Relaxed structures: GaAs/AlAs on GaAs0.75P0.25(001)

Each layer is strained to the substrate's lattice, and an alloy is one quasirandom cell.

A superlattice of the two layers (Al6As12Ga6), relaxed in r2SCAN:
24
Lattice="3.9577 0 0 0 3.9577 0 0 0 34.2772" pbc="T T T"
Ga 0 0 0.705
As 1.979 0 2.13
Ga 1.979 1.979 3.555
As 0 1.979 4.98
Ga 0 0 6.405
As 1.979 0 7.831
Ga 1.979 1.979 9.256
As 0 1.979 10.681
Ga 0 0 12.106
As 1.979 0 13.53
Ga 1.979 1.979 14.955
As 0 1.979 16.386
Al 0 0 17.812
As 1.979 0 19.242
Al 1.979 1.979 20.674
As 0 1.979 22.105
Al 0 0 23.536
As 1.979 0 24.968
Al 1.979 1.979 26.399
As 0 1.979 27.831
Al 0 0 29.262
As 1.979 0 30.694
Al 1.979 1.979 32.125
As 0 1.979 33.551
